Relaxed point defects in ZnSe (P63mc)

Each is one defect in a periodic cell, named by the atoms that it adds and removes. Nearby atoms may have rearranged, and its site needn't be the most stable one. Unless it was free, the lattice is the bulk crystal's, which may come from another functional.

Sb in place of one Se atom (SbSe23Zn24, charge +1, atomic moments summing to 1.2 μB), relaxed in r2SCAN:
48
Lattice="8.0005 0 -6.5698 -4.0003 6.9287 -6.5698 4.0003 6.9287 6.5698" pbc="T T T"
Zn 4.024 4.61 -9.81
Zn 1.811 7.995 -9.719
Se 3.99 4.615 -7.36
Se 5.989 8.076 -7.375
Se 1.999 8.067 -7.312
Zn 3.991 2.307 -6.557
Zn 1.991 5.735 -6.51
Zn 5.981 5.758 -6.533
Zn 7.996 9.24 -6.55
Zn -0.01 9.251 -6.538
Zn 4.004 9.26 -6.53
Zn 6.003 12.709 -6.529
Se 3.996 2.345 -4.096
Sb 8.014 2.351 -4.074
Se -1.957 5.701 -4.088
Se 2 5.778 -4.058
Se 5.969 5.857 -4.084
Se 7.996 9.245 -4.091
Se 0.036 9.269 -4.081
Se 4.001 9.261 -4.081
Se 6.017 12.696 -4.071
Zn 0.039 4.568 -3.251
Zn 3.988 11.552 -3.254
Zn 4.014 4.658 -3.242
Zn 7.94 4.768 -3.163
Zn -1.825 7.952 -3.245
Zn 2.028 8.083 -3.237
Zn 5.994 8.136 -3.222
Zn -0.009 11.581 -3.229
Se 2.058 1.103 -0.843
Se -0.007 4.594 -0.776
Se 3.987 4.617 -0.794
Se 1.99 8.076 -0.789
Se 5.993 8.079 -0.778
Se 9.973 8.068 -0.827
Se -0.01 11.55 -0.78
Se 4.008 11.53 -0.805
Se 7.984 4.654 -0.733
Zn 0.035 2.219 -0.165
Zn 1.991 5.767 0.028
Zn 3.995 9.229 0.019
Zn 2.015 12.663 0.02
Zn 5.964 5.778 0.05
Se 1.995 5.779 2.488
Se 5.997 5.775 2.496
Se 4.013 9.212 2.476
Zn 1.995 8.086 3.275
Zn 6.009 8.075 3.277

Sb in place of one Se atom (SbSe23Zn24, charge +3), relaxed in r2SCAN:
48
Lattice="8.0005 0 -6.5698 -4.0003 6.9287 -6.5698 4.0003 6.9287 6.5698" pbc="T T T"
Zn 3.985 4.588 -9.747
Zn 1.53 7.83 -9.6
Se 3.988 4.604 -7.333
Se 1.97 8.091 -7.287
Se 5.978 8.051 -7.205
Zn 1.994 5.745 -6.559
Zn 3.964 9.268 -6.569
Zn 5.974 5.699 -6.489
Zn 7.97 9.275 -6.503
Zn 6.048 12.785 -6.457
Sb 9.011 3.056 -4.295
Se -2.067 5.711 -4.158
Se 3.99 2.308 -4.13
Se 1.973 5.71 -4.115
Se 3.987 9.245 -4.112
Se 7.968 9.227 -4.061
Se -0.415 9.336 -4.146
Se 5.967 5.732 -4.043
Se 6.006 12.674 -4.025
Zn -0.047 4.53 -3.401
Zn 3.967 4.571 -3.223
Zn 5.97 8.078 -3.249
Zn 3.97 11.523 -3.222
Zn 2.324 7.853 -3.148
Zn 9.962 8.285 -3.118
Zn -1.572 7.609 -2.879
Zn 7.853 4.97 -2.825
Se -0.066 4.714 -0.972
Se 2.024 1.085 -0.93
Se 3.955 4.615 -0.796
Se 1.954 8.139 -0.816
Se 5.987 8.072 -0.808
Se -0.064 11.549 -0.775
Se 3.991 11.544 -0.793
Se 10.089 8.148 -0.709
Se 7.984 4.709 -0.535
Zn 0.174 2.439 -0.198
Zn 1.937 5.81 -0.17
Zn 3.919 2.297 -0.068
Zn 1.971 12.675 -0.06
Zn 3.997 9.239 -0.024
Zn 7.993 9.215 -0.016
Zn 5.885 5.808 0.078
Se 1.882 5.656 2.348
Se 3.974 9.138 2.423
Se 5.96 5.721 2.502
Zn 5.997 8.043 3.218
Zn 3.969 4.732 3.394

Sb in place of one Se atom (SbSe23Zn24, charge +2, atomic moments summing to 1.8 μB), relaxed in r2SCAN:
48
Lattice="8.0005 0 -6.5698 -4.0003 6.9287 -6.5698 4.0003 6.9287 6.5698" pbc="T T T"
Zn 4.011 4.597 -9.796
Zn 1.779 7.94 -9.73
Se 3.989 4.614 -7.353
Se 1.986 8.053 -7.329
Se 6.003 8.089 -7.33
Zn 1.988 5.728 -6.512
Zn 5.971 5.763 -6.542
Zn 3.984 9.224 -6.524
Zn 8.026 9.249 -6.524
Zn 6.009 12.679 -6.542
Se 3.986 2.325 -4.088
Sb 8.002 2.298 -4.095
Se -1.998 5.752 -4.083
Se 2.003 5.783 -4.067
Se 5.983 5.798 -4.09
Se 4.002 9.241 -4.086
Se 8.005 9.235 -4.075
Se 0.045 9.269 -4.089
Se 6.002 12.66 -4.086
Zn 0.028 4.6 -3.278
Zn 3.991 4.634 -3.238
Zn 8.02 4.926 -3.153
Zn -1.744 7.961 -3.154
Zn 2.033 8.075 -3.23
Zn 6 8.122 -3.233
Zn 3.974 11.527 -3.231
Zn 0.047 11.559 -3.217
Se 2.018 1.132 -0.798
Se 3.989 4.612 -0.799
Se 7.984 4.615 -0.768
Se -0.011 4.65 -0.806
Se 1.996 8.083 -0.79
Se 5.984 8.067 -0.795
Se 9.946 8.059 -0.804
Se 0 11.542 -0.781
Se 3.997 11.535 -0.791
Zn -0.023 2.304 -0.265
Zn 3.992 2.323 0.024
Zn 2.007 5.78 0.006
Zn 5.961 5.773 0.035
Zn 3.997 9.227 0.02
Zn 7.957 9.238 0.021
Zn 2.005 12.674 0.022
Se 2.061 5.776 2.471
Se 6.017 5.781 2.486
Se 4.003 9.233 2.479
Zn 2.003 8.093 3.291
Zn 5.985 8.077 3.302

Sb in place of one Se atom (SbSe47Zn48, charge -1), relaxed in r2SCAN:
96
Lattice="0 0 13.1396 12.0008 6.9287 0 0 13.8573 0" pbc="T T T"
Zn 1.977 5.777 0.048
Zn 5.994 5.769 0.041
Zn 3.998 9.239 0.026
Zn 8.011 9.223 0.047
Zn 6.006 12.693 0.039
Zn 7.992 16.172 0.037
Zn 11.999 16.176 0.045
Zn 9.989 5.8 0.066
Zn 2.002 12.724 0.052
Zn 10.024 12.707 0.064
Zn 3.977 16.147 0.065
Sb 0.005 2.318 2.49
Se 2.017 5.831 2.5
Se 5.99 5.778 2.497
Se 4.008 9.242 2.481
Se 7.959 9.235 2.498
Se 0.007 9.259 2.5
Se 2.038 12.673 2.501
Se 6.014 12.696 2.497
Se 9.992 12.769 2.509
Se 4.061 16.155 2.51
Se 8.005 16.177 2.491
Se 9.969 19.604 2.511
Zn 3.983 4.613 3.301
Zn 7.981 4.611 3.315
Zn 2.015 8.114 3.31
Zn 5.987 8.09 3.31
Zn 4.016 11.535 3.307
Zn 8.03 11.545 3.303
Zn 0.004 11.579 3.309
Zn 6.037 15.004 3.321
Zn 10.001 15.054 3.323
Zn 0.003 4.669 3.355
Zn 9.968 8.073 3.358
Zn 2.04 14.999 3.354
Se 3.99 4.619 5.773
Se 1.998 8.098 5.778
Se 5.991 8.075 5.777
Se 9.967 8.067 5.833
Se 4.005 11.541 5.774
Se 8.006 11.549 5.774
Se 11.996 11.582 5.833
Se 2.034 14.997 5.834
Se 6.015 15.004 5.785
Se 9.993 15.029 5.786
Se 7.987 18.465 5.779
Se 11.996 18.483 5.779
Zn 0.001 2.305 6.579
Zn 1.997 5.786 6.611
Zn 5.99 5.764 6.604
Zn 4.001 9.238 6.6
Zn 7.986 9.243 6.609
Zn 2.003 12.694 6.613
Zn 6.005 12.689 6.602
Zn 9.994 12.715 6.613
Zn 4.017 16.17 6.609
Zn 7.996 16.169 6.633
Zn 11.998 16.175 6.606
Zn 9.985 19.621 6.61
Se 0.004 2.316 9.054
Se 4.022 2.328 9.065
Se 2.022 5.785 9.065
Se 6.003 5.78 9.068
Se 0.001 9.245 9.069
Se 4.003 9.243 9.062
Se 7.991 9.26 9.062
Se 2.002 12.688 9.065
Se 6.005 12.708 9.067
Se 9.985 12.715 9.068
Se 8.004 16.172 9.088
Se 10.006 19.615 9.065
Zn 0.002 4.641 9.87
Zn 4.007 4.624 9.922
Zn 8.003 4.629 9.909
Zn 2.004 8.091 9.891
Zn 6.003 8.095 9.89
Zn 9.994 8.081 9.862
Zn 4.006 11.55 9.895
Zn 0.002 11.554 9.92
Zn 8.003 11.557 9.921
Zn 2.019 15.012 9.864
Zn 6 15.017 9.91
Zn 10.008 15.014 9.911
Se 1.995 8.093 12.345
Se 5.994 8.081 12.344
Se 9.974 8.069 12.29
Se 4.003 11.548 12.347
Se 11.996 11.579 12.298
Se 2.021 14.998 12.293
Se 3.99 4.612 12.373
Se 7.996 4.622 12.357
Se 8.013 11.546 12.372
Se 5.997 15.009 12.358
Se 9.998 15.023 12.358
Se 11.993 18.491 12.372
Zn 11.996 9.236 13.123

Sb in place of one Se atom (SbSe47Zn48, atomic moments summing to 0.6 μB), relaxed in r2SCAN:
96
Lattice="0 0 13.1396 12.0008 6.9287 0 0 13.8573 0" pbc="T T T"
Zn 1.987 5.787 0.021
Zn 5.999 5.763 0.025
Zn 10.005 5.786 0.026
Zn 0 9.226 0.03
Zn 4.017 9.245 0.022
Zn 8.028 9.22 0.033
Zn 1.999 12.711 0.01
Zn 6.002 12.696 0.026
Zn 10.019 12.712 0.026
Zn 3.979 16.152 0.017
Zn 7.984 16.174 0.021
Se 3.978 2.313 2.487
Se 5.983 5.773 2.485
Se 2.029 5.851 2.477
Se 8.029 9.222 2.495
Se 4.029 9.26 2.48
Sb 11.977 9.26 2.477
Se 1.984 12.676 2.479
Se 6.007 12.693 2.486
Se 10.016 12.715 2.493
Se 7.965 16.143 2.478
Se 11.998 16.158 2.49
Se 9.944 19.555 2.487
Zn 3.97 4.64 3.311
Zn 2.03 8.125 3.317
Zn 6.018 8.085 3.312
Zn 4.016 11.545 3.316
Zn 8.026 11.541 3.309
Zn 5.983 14.996 3.31
Zn 9.981 15.019 3.315
Zn 7.945 18.435 3.316
Zn 11.96 18.459 3.315
Zn 0.066 4.71 3.385
Zn 9.978 7.952 3.402
Zn 2.122 14.895 3.44
Se 3.991 4.625 5.767
Se 7.991 4.621 5.774
Se -0.001 4.684 5.84
Se 2.01 8.104 5.775
Se 6.002 8.084 5.77
Se 9.971 8.064 5.844
Se 3.997 11.557 5.772
Se 8.005 11.551 5.771
Se 1.995 15.005 5.844
Se 5.991 15.006 5.765
Se 9.985 15.028 5.772
Se 11.993 18.476 5.774
Zn 4.017 2.325 6.599
Zn 2.019 5.805 6.632
Zn 5.996 5.77 6.596
Zn 4.015 9.248 6.596
Zn 7.981 9.25 6.631
Zn 11.972 9.281 6.593
Zn 1.99 12.675 6.637
Zn 6.005 12.693 6.596
Zn 9.979 12.733 6.638
Zn 7.982 16.176 6.596
Zn 11.998 16.162 6.593
Zn 9.998 19.61 6.642
Se 4.007 2.324 9.052
Se 2.02 5.785 9.075
Se 5.997 5.784 9.056
Se 4.002 9.242 9.056
Se 7.992 9.255 9.075
Se 11.998 9.251 9.052
Se 1.998 12.686 9.074
Se 6.003 12.711 9.057
Se 9.98 12.714 9.081
Se 7.994 16.17 9.052
Se 11.998 16.166 9.054
Se 10 19.612 9.081
Zn 2.003 15.012 9.844
Zn 0 4.643 9.868
Zn 4.009 4.622 9.906
Zn 7.982 4.614 9.882
Zn 1.995 8.09 9.882
Zn 5.999 8.094 9.887
Zn 9.995 8.079 9.861
Zn 4.015 11.543 9.879
Zn 7.987 11.554 9.922
Zn 5.996 15.023 9.882
Zn 9.995 15.022 9.885
Zn 11.998 18.464 9.909
Se 0.002 4.647 12.301
Se 7.997 4.62 12.339
Se 2.009 8.099 12.34
Se 6.01 8.08 12.348
Se 9.995 8.071 12.295
Se 4.004 11.551 12.339
Se 2.016 14.996 12.283
Se 5.99 15.009 12.34
Se 9.99 15.022 12.343
Se 3.991 4.613 12.357
Se 8.008 11.545 12.369
Se 11.999 18.471 12.359
Zn 0.021 2.309 13.085
